Relaxed structures: In(101) on ThO2(111) (fluorite structure)

The metal film is strained to fit the substrate, and the learned potential PET-MAD placed it. DFT then relaxed the substrate's upper half and the film's two nearest planes, with the rest of the film rigid.

The strained film alone (52 In atoms), relaxed in r2SCAN+rVV10:
52
Lattice="5.9258 10.2637 0 -11.8516 0 0 0 0 30.015" pbc="T T F"
In -1.883 2.026 16.245
In -7.323 3.674 16.241
In -0.908 5.204 16.246
In -0.008 8.373 16.247
In -5.457 9.96 16.248
In -8.203 0.573 16.255
In -5.024 1.256 16.27
In 1.294 2.861 16.255
In -4.082 4.457 16.274
In 2.299 5.989 16.263
In -6.319 6.816 16.293
In -3.138 7.645 16.281
In 3.207 9.143 16.268
In -3.174 0.727 18.919
In 0.013 1.517 18.916
In -8.649 2.34 18.921
In -5.45 3.117 18.91
In -2.236 3.886 18.916
In 0.939 4.684 18.923
In -7.703 5.488 18.926
In -4.475 6.285 18.908
In -1.313 7.037 18.931
In 1.872 7.838 18.935
In -6.779 8.635 18.941
In -3.593 9.445 18.936
In -0.42 10.204 18.924
In -1.302 0.203 21.528
In -9.963 0.992 21.528
In -6.772 1.782 21.528
In -3.581 2.571 21.528
In -0.39 3.361 21.528
In -9.051 4.151 21.528
In -5.86 4.94 21.528
In -2.669 5.73 21.528
In 0.521 6.519 21.528
In 3.712 7.309 21.528
In -4.949 8.098 21.528
In -1.758 8.888 21.528
In 1.433 9.677 21.528
In -8.316 0.517 24.227
In -5.126 1.307 24.227
In -1.935 2.096 24.227
In 1.256 2.886 24.227
In -7.405 3.675 24.227
In -4.214 4.465 24.227
In -1.023 5.254 24.227
In 2.168 6.044 24.227
In -6.493 6.833 24.227
In -3.302 7.623 24.227
In -0.111 8.412 24.227
In 3.079 9.202 24.227
In -5.582 9.992 24.227

The substrate's slab alone (54 O and 27 Th atoms), relaxed in r2SCAN+rVV10:
81
Lattice="5.9258 10.2637 0 -11.8516 0 0 0 0 30.015" pbc="T T F"
O -7.902 2.281 5.5
O -3.952 2.281 5.5
O -0.001 2.281 5.5
O -5.927 5.703 5.5
O -1.977 5.703 5.5
O 1.974 5.703 5.5
O -3.952 9.124 5.5
O -0.001 9.124 5.5
O 3.949 9.124 5.5
Th -9.879 1.142 6.263
Th -5.928 1.142 6.263
Th -1.977 1.142 6.263
Th -7.903 4.563 6.263
Th -3.953 4.563 6.263
Th -0.002 4.563 6.263
Th -5.928 7.984 6.263
Th -1.977 7.984 6.263
Th 1.973 7.984 6.263
O -7.902 0 7.082
O -3.952 0 7.082
O -0.001 0 7.082
O -5.927 3.421 7.082
O -1.977 3.421 7.082
O 1.974 3.421 7.082
O -3.952 6.842 7.082
O -0.001 6.842 7.082
O 3.949 6.842 7.082
O -9.876 1.14 8.637
O -5.926 1.14 8.637
O -1.975 1.14 8.637
O -7.901 4.561 8.637
O -3.951 4.561 8.637
O 0 4.561 8.637
O -5.926 7.982 8.637
O -1.975 7.982 8.637
O 1.975 7.982 8.637
Th -7.901 0 9.46
Th -3.95 0 9.46
Th 0 0 9.46
Th -5.926 3.421 9.46
Th -1.975 3.421 9.46
Th 1.975 3.421 9.46
Th -3.951 6.842 9.46
Th 0 6.842 9.46
Th 3.95 6.842 9.46
O -7.901 2.28 10.284
O -3.95 2.28 10.284
O 0 2.28 10.284
O -5.925 5.702 10.284
O -1.975 5.702 10.284
O 1.976 5.702 10.284
O -3.95 9.123 10.284
O 0 9.123 10.284
O 3.951 9.123 10.284
O -7.9 0.001 11.839
O -3.95 0.001 11.839
O 0.001 0.001 11.839
O -5.925 3.422 11.839
O -1.974 3.422 11.839
O 1.976 3.422 11.839
O -3.95 6.843 11.839
O 0.001 6.843 11.839
O 3.952 6.843 11.839
Th -7.901 2.282 12.657
Th -3.95 2.282 12.657
Th 0 2.282 12.657
Th -5.926 5.703 12.657
Th -1.975 5.703 12.657
Th 1.976 5.703 12.657
Th -3.95 9.124 12.657
Th 0 9.124 12.657
Th 3.951 9.124 12.657
O -9.875 1.141 13.42
O -5.925 1.141 13.42
O -1.974 1.141 13.42
O -7.9 4.563 13.42
O -3.95 4.563 13.42
O 0.001 4.563 13.42
O -5.925 7.984 13.42
O -1.974 7.984 13.42
O 1.976 7.984 13.42

The strained film alone (52 In atoms), relaxed in r2SCAN+rVV10:
52
Lattice="5.9258 10.2637 0 -11.8516 0 0 0 0 30.015" pbc="T T F"
In -8.344 0.556 15.809
In -5.153 1.346 15.809
In -1.962 2.135 15.809
In 1.229 2.925 15.809
In -7.432 3.714 15.809
In -4.241 4.504 15.809
In -1.05 5.293 15.809
In 2.14 6.083 15.809
In -6.52 6.872 15.809
In -3.329 7.662 15.809
In -0.139 8.452 15.809
In 3.052 9.241 15.809
In -5.609 10.031 15.809
In -6.655 0.071 18.498
In -3.464 0.861 18.498
In -0.274 1.65 18.498
In -8.934 2.44 18.498
In -5.743 3.229 18.498
In -2.553 4.019 18.498
In 0.638 4.808 18.498
In -8.023 5.598 18.498
In -4.832 6.387 18.498
In -1.641 7.177 18.498
In 1.55 7.966 18.498
In 4.741 8.756 18.498
In -3.92 9.545 18.498
In -1.778 0.375 21.107
In -10.438 1.164 21.107
In -7.248 1.954 21.107
In -4.057 2.743 21.107
In -0.866 3.533 21.107
In 2.325 4.322 21.107
In -6.336 5.112 21.107
In -3.145 5.902 21.107
In 0.046 6.691 21.107
In 3.236 7.481 21.107
In -5.424 8.27 21.107
In -2.234 9.06 21.107
In 0.957 9.849 21.107
In -8.792 0.689 23.806
In -5.601 1.479 23.806
In -2.411 2.268 23.806
In 0.78 3.058 23.806
In -7.881 3.847 23.806
In -4.69 4.637 23.806
In -1.499 5.426 23.806
In 1.692 6.216 23.806
In -6.969 7.005 23.806
In -3.778 7.795 23.806
In -0.587 8.584 23.806
In 2.603 9.374 23.806
In 5.794 10.163 23.806
